Relaxed structures from a DFT study of the etch step (*Ge)(*GeH)(*Si)SiH + H2O(g) → (*GeH)(*Si)SiH(OH) + *GeH (H2O breaking the Si-Ge back bond) on Si0.5Ge0.5(100)-(2×1), with one H on each dimer atom

They can include metastable forms, forms that only their symmetry keeps from distorting, and reference structures, such as a clean host or a free molecule. Many lattices were held, and may come from another functional. Learned potentials proposed many of the starting structures, and made any amorphous part.

A slab (28 Ge, 26 H, 1 O and 28 Si atoms), relaxed in r2SCAN+rVV10 with the first 32 atoms held:
83
Lattice="11.0667 0 0 0 11.0667 0 0 0 25" pbc="T T F"
H 3.598 0.842 6.015
H 9.121 0.841 6.005
H 4.704 1.916 6.021
H 10.257 1.954 6.036
H 0.807 3.582 6.037
H 6.372 3.599 6.016
H 1.93 4.685 6.029
H 7.483 4.721 6.046
H 9.133 6.326 6.044
H 3.584 6.371 6
H 4.724 7.489 6.036
H 10.237 7.505 6.044
H 0.831 9.102 6.049
H 6.342 9.119 6.042
H 1.928 10.234 6.016
H 7.467 10.225 6.018
Ge 2.767 0 6.959
Ge 8.3 0 6.959
Si 0 2.767 6.959
Ge 5.533 2.767 6.959
Ge 2.767 5.533 6.959
Si 8.3 5.533 6.959
Si 0 8.3 6.959
Si 5.533 8.3 6.959
Si 1.383 1.383 8.343
Ge 6.917 1.383 8.343
Si 4.15 4.15 8.343
Ge 9.683 4.15 8.343
Si 1.383 6.917 8.343
Si 6.917 6.917 8.343
Ge 4.15 9.683 8.343
Ge 9.683 9.683 8.343
Si 2.724 2.807 9.675
Si 0.057 5.51 9.706
Ge 5.532 5.534 9.728
Ge 2.753 8.278 9.746
Si 8.256 8.301 9.688
Si 5.548 11.048 9.719
Ge 11.064 0.047 9.764
Ge 8.332 2.743 9.793
Ge 4.119 1.389 10.994
Ge 9.666 6.898 10.987
Si 1.372 4.125 11.14
Si 6.932 4.164 11.071
Si 1.397 9.705 11.062
Si 9.717 1.401 11.237
Ge 4.156 6.914 11.232
Ge 6.906 9.665 11.174
Ge 5.526 2.786 12.385
Si 8.279 5.544 12.364
Ge 11.052 8.326 12.367
Si 2.769 11.055 12.364
Si 0.044 2.761 12.585
Ge 2.733 5.479 12.637
Si 5.538 8.3 12.647
Ge 8.339 11.061 12.643
Si 1.465 1.287 13.831
Si 4.089 9.775 13.839
Ge 6.826 1.435 13.942
Ge 9.631 4.229 13.857
Si 6.986 6.832 13.851
Ge 1.288 6.983 13.934
Si 9.78 9.612 13.92
Ge 4.221 4.075 13.99
Si 4.995 0.447 15.124
Si 6.068 5.078 15.133
Si 10.511 6.056 15.132
Ge 8.789 7.79 15.13
Ge 2.261 8.884 15.119
Si 0.504 10.601 15.078
Ge 3.259 2.17 15.175
Ge 7.777 3.32 15.172
H 5.351 0.019 16.508
H 5.755 5.504 16.527
H 10.842 5.658 16.538
H 0.166 11.006 16.474
H 2.821 2.486 16.619
H 8.198 2.979 16.621
O 2.834 5.442 16.631
H 8.368 8.155 16.571
H 2.666 8.546 16.581
H 1.879 5.471 16.767
H 3.123 6.342 16.815

A slab (28 Ge, 26 H, 1 O and 28 Si atoms), relaxed in r2SCAN+rVV10 with the first 32 atoms held:
83
Lattice="11.0667 0 0 0 11.0667 0 0 0 25" pbc="T T F"
H 3.598 0.842 6.015
H 9.121 0.841 6.005
H 4.704 1.916 6.021
H 10.257 1.954 6.036
H 0.807 3.582 6.037
H 6.372 3.599 6.016
H 1.93 4.685 6.029
H 7.483 4.721 6.046
H 9.133 6.326 6.044
H 3.584 6.371 6
H 4.724 7.489 6.036
H 10.237 7.505 6.044
H 0.831 9.102 6.049
H 6.342 9.119 6.042
H 1.928 10.234 6.016
H 7.467 10.225 6.018
Ge 2.767 0 6.959
Ge 8.3 0 6.959
Si 0 2.767 6.959
Ge 5.533 2.767 6.959
Ge 2.767 5.533 6.959
Si 8.3 5.533 6.959
Si 0 8.3 6.959
Si 5.533 8.3 6.959
Si 1.383 1.383 8.343
Ge 6.917 1.383 8.343
Si 4.15 4.15 8.343
Ge 9.683 4.15 8.343
Si 1.383 6.917 8.343
Si 6.917 6.917 8.343
Ge 4.15 9.683 8.343
Ge 9.683 9.683 8.343
Si 2.723 2.808 9.673
Si 0.053 5.513 9.706
Ge 5.532 5.537 9.728
Ge 2.754 8.28 9.746
Si 8.257 8.299 9.689
Si 5.55 11.045 9.719
Ge 11.064 0.047 9.764
Ge 8.331 2.745 9.793
Ge 4.115 1.385 10.989
Ge 9.663 6.896 10.993
Si 1.367 4.126 11.135
Si 6.938 4.173 11.071
Si 1.397 9.704 11.063
Si 9.716 1.401 11.236
Ge 4.166 6.927 11.232
Ge 6.904 9.66 11.175
Ge 5.533 2.781 12.367
Si 8.268 5.556 12.379
Ge 11.05 8.326 12.368
Si 2.768 11.055 12.366
Si 0.035 2.767 12.583
Ge 2.732 5.492 12.617
Ge 8.342 11.052 12.638
Si 5.543 8.302 12.666
Si 1.454 1.29 13.822
Si 4.084 9.776 13.847
Ge 6.835 1.439 13.932
Ge 9.632 4.24 13.861
Si 6.985 6.842 13.887
Ge 1.283 6.979 13.931
Si 9.776 9.603 13.924
Ge 4.232 4.085 13.954
Si 4.986 0.473 15.1
Ge 3.25 2.192 15.146
Si 6.065 5.073 15.138
Ge 2.248 8.886 15.115
Si 0.495 10.605 15.074
Ge 7.776 3.32 15.169
Si 10.527 6.049 15.151
Ge 8.802 7.782 15.153
H 5.337 0.076 16.502
H 5.711 5.437 16.538
H 10.881 5.645 16.543
O 5.592 8.21 16.518
H 0.161 11.011 16.471
H 2.828 2.522 16.596
H 8.187 2.961 16.616
H 8.412 8.164 16.594
H 2.633 8.546 16.583
H 4.655 8.059 16.697
H 5.702 9.158 16.662

A slab (28 Ge, 26 H, 1 O and 28 Si atoms), relaxed in r2SCAN+rVV10 with the first 32 atoms held:
83
Lattice="11.0667 0 0 0 11.0667 0 0 0 25" pbc="T T F"
H 3.598 0.842 6.015
H 9.121 0.841 6.005
H 4.704 1.916 6.021
H 10.257 1.954 6.036
H 0.807 3.582 6.037
H 6.372 3.599 6.016
H 1.93 4.685 6.029
H 7.483 4.721 6.046
H 9.133 6.326 6.044
H 3.584 6.371 6
H 4.724 7.489 6.036
H 10.237 7.505 6.044
H 0.831 9.102 6.049
H 6.342 9.119 6.042
H 1.928 10.234 6.016
H 7.467 10.225 6.018
Ge 2.767 0 6.959
Ge 8.3 0 6.959
Si 0 2.767 6.959
Ge 5.533 2.767 6.959
Ge 2.767 5.533 6.959
Si 8.3 5.533 6.959
Si 0 8.3 6.959
Si 5.533 8.3 6.959
Si 1.383 1.383 8.343
Ge 6.917 1.383 8.343
Si 4.15 4.15 8.343
Ge 9.683 4.15 8.343
Si 1.383 6.917 8.343
Si 6.917 6.917 8.343
Ge 4.15 9.683 8.343
Ge 9.683 9.683 8.343
Si 2.724 2.806 9.674
Si 0.054 5.512 9.705
Ge 5.533 5.535 9.729
Ge 2.753 8.28 9.747
Si 8.256 8.3 9.69
Si 5.549 11.046 9.719
Ge 11.064 0.046 9.765
Ge 8.331 2.743 9.793
Ge 4.115 1.382 10.992
Ge 9.664 6.896 10.991
Si 1.367 4.124 11.134
Si 6.935 4.167 11.072
Si 1.397 9.705 11.066
Si 9.713 1.398 11.237
Ge 4.165 6.926 11.232
Ge 6.902 9.661 11.176
Ge 5.534 2.772 12.374
Si 8.274 5.548 12.373
Ge 11.049 8.326 12.37
Si 2.77 11.052 12.371
Si 0.037 2.763 12.581
Ge 2.73 5.492 12.616
Ge 8.337 11.052 12.642
Si 5.537 8.307 12.665
Si 1.455 1.289 13.823
Ge 6.823 1.425 13.944
Ge 9.635 4.234 13.858
Si 6.99 6.843 13.868
Ge 1.282 6.978 13.934
Si 9.773 9.604 13.926
Si 4.086 9.778 13.86
Ge 4.218 4.074 13.955
Si 4.988 0.458 15.135
Si 6.073 5.057 15.105
Si 10.524 6.044 15.148
Ge 2.245 8.886 15.119
Si 0.492 10.605 15.075
Ge 3.252 2.178 15.154
Ge 7.784 3.306 15.166
Ge 8.8 7.778 15.151
H 5.33 0.072 16.532
H 5.734 5.44 16.515
H 10.875 5.639 16.541
H 0.159 11.015 16.471
H 2.816 2.53 16.595
H 8.186 2.977 16.622
H 8.396 8.145 16.593
O 5.571 8.351 16.575
H 2.621 8.555 16.591
H 5.68 7.413 16.776
H 4.655 8.54 16.81

A slab (28 Ge, 26 H, 1 O and 28 Si atoms), relaxed in r2SCAN+rVV10 with the first 32 atoms held:
83
Lattice="11.0667 0 0 0 11.0667 0 0 0 25" pbc="T T F"
H 3.598 0.842 6.015
H 9.121 0.841 6.005
H 4.704 1.916 6.021
H 10.257 1.954 6.036
H 0.807 3.582 6.037
H 6.372 3.599 6.016
H 1.93 4.685 6.029
H 7.483 4.721 6.046
H 9.133 6.326 6.044
H 3.584 6.371 6
H 4.724 7.489 6.036
H 10.237 7.505 6.044
H 0.831 9.102 6.049
H 6.342 9.119 6.042
H 1.928 10.234 6.016
H 7.467 10.225 6.018
Ge 2.767 0 6.959
Ge 8.3 0 6.959
Si 0 2.767 6.959
Ge 5.533 2.767 6.959
Ge 2.767 5.533 6.959
Si 8.3 5.533 6.959
Si 0 8.3 6.959
Si 5.533 8.3 6.959
Si 1.383 1.383 8.343
Ge 6.917 1.383 8.343
Si 4.15 4.15 8.343
Ge 9.683 4.15 8.343
Si 1.383 6.917 8.343
Si 6.917 6.917 8.343
Ge 4.15 9.683 8.343
Ge 9.683 9.683 8.343
Si 2.73 2.802 9.665
Si 0.02 5.526 9.692
Ge 5.535 5.539 9.73
Ge 2.766 8.28 9.744
Si 8.254 8.297 9.699
Si 5.559 11.026 9.728
Ge 11.063 0.051 9.763
Ge 8.332 2.751 9.794
Ge 4.133 1.381 10.985
Ge 9.642 6.895 11.024
Si 1.412 9.712 11.049
Si 1.324 4.117 11.072
Si 6.95 4.192 11.079
Si 9.708 1.402 11.235
Ge 4.172 6.923 11.242
Ge 6.903 9.631 11.215
Ge 11.062 8.345 12.35
Ge 5.563 2.782 12.357
Si 8.268 5.539 12.444
Si 2.79 11.05 12.361
Ge 2.638 5.502 12.52
Ge 8.329 0.007 12.648
Si 0.052 2.764 12.565
Si 5.553 8.253 12.74
Si 1.469 1.285 13.808
Ge 4.062 4.019 13.78
Ge 9.685 4.227 13.879
Ge 1.296 7.006 13.913
Si 9.825 9.662 13.891
Si 4.099 9.784 13.862
Ge 6.834 1.472 13.962
Si 7.038 6.814 14.017
H 4.951 5.022 14.541
Si 4.998 0.478 15.131
Ge 3.243 2.18 15.145
Si 10.562 6.076 15.146
Ge 8.889 7.868 15.124
Ge 2.276 8.887 15.134
Si 0.531 10.615 15.072
Ge 7.942 3.215 15.263
Si 6.813 5.281 15.888
H 5.337 0.082 16.528
H 4.678 4.847 16.486
H 10.923 5.688 16.54
H 0.174 11.032 16.459
H 2.812 2.595 16.569
H 8.556 2.615 16.553
H 8.505 8.262 16.566
H 2.659 8.526 16.586
H 7.817 5.819 16.849
O 5.492 5.186 16.87

A slab (28 Ge, 26 H, 1 O and 28 Si atoms), relaxed in r2SCAN+rVV10 with the first 32 atoms held:
83
Lattice="11.0667 0 0 0 11.0667 0 0 0 25" pbc="T T F"
H 3.598 0.842 6.015
H 9.121 0.841 6.005
H 4.704 1.916 6.021
H 10.257 1.954 6.036
H 0.807 3.582 6.037
H 6.372 3.599 6.016
H 1.93 4.685 6.029
H 7.483 4.721 6.046
H 9.133 6.326 6.044
H 3.584 6.371 6
H 4.724 7.489 6.036
H 10.237 7.505 6.044
H 0.831 9.102 6.049
H 6.342 9.119 6.042
H 1.928 10.234 6.016
H 7.467 10.225 6.018
Ge 2.767 0 6.959
Ge 8.3 0 6.959
Si 0 2.767 6.959
Ge 5.533 2.767 6.959
Ge 2.767 5.533 6.959
Si 8.3 5.533 6.959
Si 0 8.3 6.959
Si 5.533 8.3 6.959
Si 1.383 1.383 8.343
Ge 6.917 1.383 8.343
Si 4.15 4.15 8.343
Ge 9.683 4.15 8.343
Si 1.383 6.917 8.343
Si 6.917 6.917 8.343
Ge 4.15 9.683 8.343
Ge 9.683 9.683 8.343
Si 2.73 2.802 9.667
Si 0.025 5.524 9.695
Ge 5.535 5.54 9.731
Ge 2.766 8.279 9.745
Si 8.255 8.295 9.699
Si 5.559 11.027 9.726
Ge 11.063 0.051 9.764
Ge 8.332 2.753 9.795
Ge 4.134 1.38 10.984
Ge 9.644 6.893 11.024
Si 1.33 4.12 11.082
Si 6.947 4.189 11.08
Si 1.411 9.711 11.05
Si 9.711 1.406 11.235
Ge 4.17 6.921 11.243
Ge 6.905 9.635 11.211
Ge 5.553 2.785 12.358
Si 8.267 5.538 12.441
Ge 11.063 8.342 12.352
Si 2.787 11.054 12.362
Ge 2.653 5.496 12.538
Ge 8.332 0.01 12.646
Si 0.052 2.765 12.571
Si 5.548 8.262 12.729
Si 1.479 1.295 13.815
Ge 4.085 4.026 13.811
Ge 9.679 4.228 13.885
Ge 1.297 7.003 13.915
Si 9.828 9.666 13.89
Si 4.097 9.787 13.861
Ge 6.827 1.467 13.955
Si 7.039 6.832 13.998
H 5.007 5.017 14.537
Si 4.993 0.479 15.133
Si 10.56 6.079 15.148
Ge 8.888 7.872 15.119
Ge 2.275 8.887 15.131
Si 0.535 10.62 15.07
Ge 3.25 2.193 15.16
Ge 7.916 3.223 15.254
Si 6.77 5.289 15.837
H 5.343 0.073 16.525
H 10.915 5.695 16.545
H 0.174 11.031 16.459
H 2.809 2.585 16.585
H 8.506 2.652 16.569
H 8.494 8.264 16.561
H 2.66 8.531 16.586
O 5.378 5.174 16.741
H 7.774 5.817 16.822
H 5.5 5.45 17.655

A slab (28 Ge, 26 H, 1 O and 28 Si atoms), relaxed in r2SCAN+rVV10 with the first 32 atoms held:
83
Lattice="11.0667 0 0 0 11.0667 0 0 0 25" pbc="T T F"
H 3.598 0.842 6.015
H 9.121 0.841 6.006
H 4.704 1.916 6.021
H 10.257 1.954 6.036
H 0.807 3.582 6.037
H 6.372 3.599 6.017
H 1.93 4.685 6.029
H 7.483 4.721 6.046
H 9.133 6.326 6.044
H 3.584 6.371 6
H 4.724 7.488 6.036
H 10.237 7.505 6.044
H 0.831 9.102 6.049
H 6.342 9.119 6.042
H 1.928 10.234 6.017
H 7.467 10.225 6.018
Ge 2.767 0 6.959
Ge 8.3 0 6.959
Si 0 2.767 6.959
Ge 5.533 2.767 6.959
Ge 2.767 5.533 6.959
Si 8.3 5.533 6.959
Si 0 8.3 6.959
Si 5.533 8.3 6.959
Si 1.383 1.383 8.343
Ge 6.917 1.383 8.343
Si 4.15 4.15 8.343
Ge 9.683 4.15 8.343
Si 1.383 6.917 8.343
Si 6.917 6.917 8.343
Ge 4.15 9.683 8.343
Ge 9.683 9.683 8.343
Si 2.73 2.802 9.666
Si 0.021 5.526 9.693
Ge 5.535 5.539 9.731
Ge 2.766 8.28 9.744
Si 8.253 8.297 9.7
Si 5.559 11.027 9.728
Ge 11.063 0.05 9.763
Ge 8.331 2.752 9.795
Ge 4.134 1.382 10.987
Ge 9.642 6.894 11.023
Si 1.411 9.711 11.048
Si 1.325 4.118 11.074
Si 6.95 4.192 11.08
Si 9.71 1.405 11.235
Ge 4.172 6.923 11.243
Ge 6.903 9.632 11.215
Ge 11.061 8.344 12.349
Ge 5.563 2.783 12.362
Si 8.268 5.54 12.443
Si 2.789 11.049 12.361
Ge 2.64 5.503 12.523
Ge 8.33 0.011 12.645
Si 0.051 2.766 12.567
Si 5.553 8.254 12.739
Si 1.468 1.284 13.807
Ge 4.063 4.021 13.786
Ge 9.682 4.228 13.882
Ge 1.295 7.006 13.913
Si 9.824 9.664 13.888
Si 4.097 9.782 13.863
Ge 6.835 1.472 13.966
Si 7.04 6.817 14.013
H 4.947 5.019 14.56
Si 4.998 0.475 15.131
Ge 3.243 2.178 15.143
Si 10.562 6.078 15.147
Ge 8.89 7.871 15.123
Ge 2.273 8.888 15.135
Si 0.528 10.616 15.071
Ge 7.938 3.217 15.268
Si 6.821 5.292 15.888
H 5.335 0.079 16.529
H 4.686 4.893 16.508
H 10.922 5.691 16.542
H 0.169 11.034 16.458
H 2.811 2.59 16.569
H 8.555 2.62 16.557
H 8.503 8.266 16.564
H 2.658 8.525 16.587
H 7.84 5.822 16.838
O 5.507 5.228 16.883
